Relaxed point defects in MgMo2O7 (P21/c)

Each is one defect in a periodic cell, named by the atoms that it adds and removes. Nearby atoms may have rearranged, and its site needn't be the most stable one. Unless it was free, the lattice is the bulk crystal's, which may come from another functional.

One interstitial Cl atom (ClMg8Mo16O56, charge -1), loosely relaxed in r2SCAN:
81
Lattice="8.1413 -5.7057 0.0191 8.1413 5.7057 0.0191 1.7475 0 13.6426" pbc="T T T"
O 8.697 1.95 0.921
O 8.692 -3.906 0.985
O 6.05 -0.692 1.125
O 8.846 4.747 1.051
O 5.808 -3.619 1.186
O 5.695 2.032 1.156
Mg 7.246 3.428 1.233
Mg 7.402 -2.274 1.287
O 8.968 -0.88 1.288
O 14.139 -0.649 1.307
O 3.301 0.041 1.324
O 11.475 0.785 1.579
Mo 1.446 0.429 1.752
Mo 5.048 0.564 1.832
Mo 9.611 0.656 1.763
Mo 13.325 0.714 2.045
Cl 11.032 -3.24 2.667
O 7.479 3.435 3.244
O 7.546 -2.236 3.297
O 1.008 0.225 3.39
O 9.295 0.818 3.427
O 3.729 -1.909 3.47
O 12.334 -0.991 3.463
O 5.429 0.567 3.523
O 13.865 1.032 3.667
Mo 11.692 -1.775 4.857
Mo 7.851 3.65 4.916
Mo 7.943 -2.024 4.96
Mo 11.552 3.699 5.146
O 9.799 -1.898 5.193
O 4.408 2.494 5.287
O 9.675 3.628 5.348
O 7.173 -0.581 5.521
Mg 5.656 0.843 5.501
O 15.212 -0.643 5.556
Mg 13.849 0.877 5.665
O 12.323 2.248 5.686
O 7.219 -3.359 5.847
O 7.129 2.3 5.762
O 4.198 -0.609 5.919
O 12.254 -0.582 6.052
O 5.661 0.893 7.625
O 13.82 0.877 7.762
O 5.831 -1.977 8.042
O 13.919 -1.969 8.039
Mg 4.296 -0.612 8.035
O 11.022 3.596 7.978
Mg 12.372 -0.623 8.097
O 2.819 0.788 8.118
O 10.981 -2.12 8.167
O 10.909 0.804 8.16
O 8.384 2.229 8.293
O 8.382 -3.561 8.399
Mo 6.499 2.23 8.462
Mo 6.51 -3.479 8.566
Mo 10.191 2.258 8.741
Mo 10.2 -3.523 8.823
O 4.416 -0.712 10.061
O 12.484 -0.645 10.131
O 6.189 2.025 10.116
O 14.295 2.078 10.239
O 8.517 4.67 10.242
O 8.555 -1.171 10.312
O 10.432 2.291 10.449
O 10.444 -3.567 10.528
Mo 4.625 -0.783 11.778
Mo 12.718 -0.75 11.839
Mo 16.393 -0.835 11.931
Mo 8.309 -0.881 11.968
O 6.444 -0.792 12.208
O 14.539 -0.729 12.24
O 9.067 0.634 12.313
O 9.035 -5.078 12.375
O 12.005 -2.202 12.436
O 11.988 3.505 12.402
O 3.829 0.603 12.453
Mg 10.506 2.092 12.476
Mg 10.544 -3.675 12.551
O 11.914 0.599 12.6
O 9.144 -2.193 12.838
O 9 3.496 12.757

One interstitial Cl atom (ClMg8Mo16O56, charge +1), loosely relaxed in r2SCAN:
81
Lattice="8.1413 -5.7057 0.0191 8.1413 5.7057 0.0191 1.7475 0 13.6426" pbc="T T T"
O 8.684 2.136 0.827
O 8.847 -3.594 0.877
O 14.077 -0.504 1.076
Mg 7.509 -2.033 1.233
O 6.137 -0.503 1.178
Mg 7.301 3.661 1.212
O 6.047 -3.424 1.322
O 5.81 2.261 1.35
O 8.871 4.986 1.252
O 9.108 -0.7 1.361
O 11.554 1.111 1.362
O 3.388 0.645 1.525
Mo 1.502 0.753 1.703
Mo 9.707 0.962 1.654
Mo 13.348 0.877 1.861
Mo 5.207 0.758 1.95
Cl 10.645 -1.667 2.62
O 7.513 3.558 3.232
O 7.573 -2.168 3.27
O 9.476 1.265 3.296
O 9.32 -4.751 3.377
O 3.744 -1.932 3.483
O 13.526 0.665 3.569
O 11.76 -2.432 3.709
O 5.494 0.694 3.659
Mo 7.838 3.602 4.927
Mo 7.854 -2.213 4.967
Mo 11.55 3.584 5.152
O 9.666 3.662 5.322
O 9.665 -2.389 5.453
Mo 11.523 -2.326 5.547
O 7.281 -0.728 5.627
O 15.226 -0.684 5.579
Mg 13.726 0.696 5.599
O 12.19 2.04 5.6
O 6.937 -3.496 5.702
Mg 5.797 0.619 5.661
O 7.073 2.227 5.693
O 4.24 1.962 5.876
O 12.384 -0.862 5.996
O 4.327 -0.829 5.973
O 11.028 -2.268 7.731
O 13.816 0.715 7.738
O 5.756 0.696 7.779
O 11.018 3.47 7.871
Mg 4.305 -0.77 8.072
O 2.784 0.67 8.118
O 10.895 0.664 8.065
O 5.785 -2.181 8.176
Mg 12.415 -0.71 8.157
O 8.411 -3.634 8.306
O 13.838 -2.184 8.272
O 8.381 2.159 8.318
Mo 6.523 -3.682 8.587
Mo 6.529 2.049 8.648
Mo 10.216 -3.576 8.679
Mo 10.212 2.135 8.665
O 4.335 -0.664 10.088
O 12.347 -0.601 10.146
O 8.519 -1.041 10.224
O 8.498 4.765 10.208
O 6.295 1.776 10.304
O 14.398 1.776 10.26
O 10.553 -3.394 10.351
O 10.529 2.233 10.355
Mo 4.603 -0.71 11.795
Mo 12.693 -0.652 11.839
Mo 8.281 -0.745 11.88
Mo 16.389 -0.683 11.885
O 6.425 -0.759 12.219
O 14.521 -0.622 12.174
O 8.99 0.792 12.234
O 9.03 -4.892 12.255
Mg 10.559 -3.539 12.426
Mg 10.472 2.196 12.369
O 11.997 3.568 12.427
O 12.048 -2.123 12.456
O 3.802 0.655 12.538
O 11.864 0.67 12.645
O 9.059 3.688 12.728
O 9.182 -2.007 12.772

One interstitial Cl atom (ClMg8Mo16O56, charge +3), loosely relaxed in r2SCAN:
81
Lattice="8.1413 -5.7057 0.0191 8.1413 5.7057 0.0191 1.7475 0 13.6426" pbc="T T T"
O 8.88 2.007 0.898
O 8.743 -3.712 0.995
O 6.134 -0.566 0.958
O 14.317 -0.597 1.093
Mo 1.67 0.648 1.09
Mg 7.464 3.51 1.239
O 9.038 4.851 1.196
O 5.928 -3.503 1.268
Mg 7.422 -2.114 1.266
O 9.003 -0.831 1.289
O 5.947 2.21 1.276
O 3.489 0.603 1.476
O 11.617 0.663 1.495
Mo 9.739 0.67 1.742
Mo 5.337 0.711 1.843
Mo 13.442 0.704 1.878
O 9.607 -4.853 3.218
O 7.474 -2.109 3.299
O 7.699 3.465 3.27
O 9.446 0.874 3.396
O 11.722 -1.734 3.47
O 5.605 0.552 3.539
O 13.739 0.642 3.58
O 2.618 -1.345 3.949
Cl 2.555 0.28 4.146
Mo 7.785 -2.016 4.995
Mo 7.804 3.523 4.994
Mo 11.499 -2.01 5.12
O 9.621 -2.068 5.351
O 4.006 2.1 5.396
O 12.211 2.139 5.369
O 15.481 -0.606 5.545
O 7.111 -0.56 5.629
Mg 13.901 0.703 5.578
Mg 5.582 0.769 5.599
O 6.728 2.382 5.725
O 6.969 -3.36 5.78
O 9.475 3.056 5.752
Mo 11.298 3.507 5.754
O 4.218 -0.802 5.952
O 12.464 -0.753 5.96
O 5.621 0.833 7.729
O 13.773 0.839 7.675
O 11.114 3.431 7.729
O 11.09 -2.262 7.775
O 2.746 0.622 7.946
Mg 12.469 -0.733 8.063
O 10.857 0.65 8.113
O 8.417 -3.526 8.19
O 5.755 -2.048 8.22
Mg 4.322 -0.643 8.163
O 13.996 -2.075 8.279
O 8.396 2.049 8.438
Mo 6.542 -3.575 8.5
Mo 10.236 -3.584 8.545
Mo 6.489 2.085 8.658
Mo 10.2 2.103 8.699
O 12.478 -0.66 10.087
O 10.564 -3.512 10.238
O 4.216 -0.575 10.169
O 14.502 1.818 10.168
O 8.668 4.566 10.237
O 8.579 -1.06 10.262
O 6.143 1.799 10.293
O 10.619 2.227 10.347
Mo 12.809 -0.771 11.776
Mo 4.642 -0.708 11.818
Mo 8.346 -0.783 11.911
Mo 16.524 -0.825 11.898
O 14.648 -0.791 12.134
O 6.421 -0.723 12.135
O 9.166 -5.017 12.237
Mg 10.502 -3.499 12.193
O 9.102 0.728 12.243
O 12.068 -2.225 12.371
O 12.127 3.544 12.422
Mg 10.618 2.061 12.461
O 12.023 0.584 12.55
O 9.183 -2.106 12.764
O 3.808 0.648 12.802
O 9.243 3.588 12.765

One interstitial Cl atom (ClMg8Mo16O56, charge +2, atomic moments summing to 0.8 μB), loosely relaxed in r2SCAN:
81
Lattice="8.1413 -5.7057 0.0191 8.1413 5.7057 0.0191 1.7475 0 13.6426" pbc="T T T"
O 8.694 2.043 0.83
O 8.944 -3.659 0.95
O 6.162 -0.613 1.087
O 14.119 -0.612 1.133
O 5.985 -3.525 1.169
Mg 7.469 -2.17 1.187
O 5.803 2.163 1.242
Mg 7.308 3.549 1.198
O 8.877 4.87 1.158
O 9.022 -0.811 1.31
O 3.415 0.507 1.478
O 11.543 0.816 1.49
Mo 9.67 0.811 1.642
Mo 1.54 0.581 1.688
Mo 5.239 0.651 1.855
Mo 13.382 0.787 1.868
Cl 10.743 -2.175 2.544
O 7.477 -2.261 3.239
O 7.503 3.505 3.227
O 9.42 1.043 3.295
O 9.388 -5.012 3.375
O 3.709 -1.895 3.428
O 5.525 0.652 3.562
O 13.687 0.745 3.568
O 11.796 -1.795 3.668
Mo 7.815 -2.131 4.919
Mo 7.834 3.6 4.919
Mo 11.543 3.612 5.102
O 9.679 -2.152 5.265
O 9.662 3.549 5.304
O 7.181 -0.659 5.528
O 15.309 -0.634 5.547
Mg 5.696 0.7 5.568
Mg 13.85 0.786 5.589
O 4.118 2.087 5.57
O 12.297 2.121 5.559
O 6.99 2.288 5.727
O 7.068 -3.433 5.8
Mo 11.452 -2.136 5.756
O 12.489 -0.764 5.942
O 4.238 -0.744 5.921
O 11.031 -2.197 7.68
O 5.645 0.813 7.666
O 13.837 0.827 7.734
O 11.042 3.481 7.875
Mg 4.297 -0.729 8.025
O 10.922 0.67 8.046
O 5.862 -2.047 8.085
O 2.763 0.73 8.09
O 13.847 -2.073 8.156
O 8.389 2.166 8.229
Mg 12.499 -0.577 8.251
O 8.445 -3.624 8.407
Mo 6.517 2.132 8.503
Mo 6.529 -3.555 8.574
Mo 10.209 2.144 8.633
Mo 10.231 -3.541 8.721
O 4.34 -0.671 10.044
O 8.652 -1.231 10.168
O 12.38 -0.624 10.21
O 6.29 1.862 10.153
O 14.308 1.97 10.233
O 8.535 4.743 10.2
O 10.492 2.219 10.327
O 10.67 -3.429 10.365
Mo 4.657 -0.79 11.74
Mo 8.362 -0.887 11.813
Mo 12.757 -0.691 11.898
Mo 16.454 -0.731 11.884
O 6.497 -0.867 12.093
O 14.585 -0.58 12.19
O 9.06 0.656 12.153
O 9.158 -4.98 12.275
Mg 10.494 2.12 12.351
O 12.033 3.489 12.354
Mg 10.68 -3.617 12.459
O 12.161 -2.187 12.509
O 3.904 0.571 12.543
O 9.257 -2.126 12.74
O 11.9 0.603 12.721
O 9.067 3.597 12.707
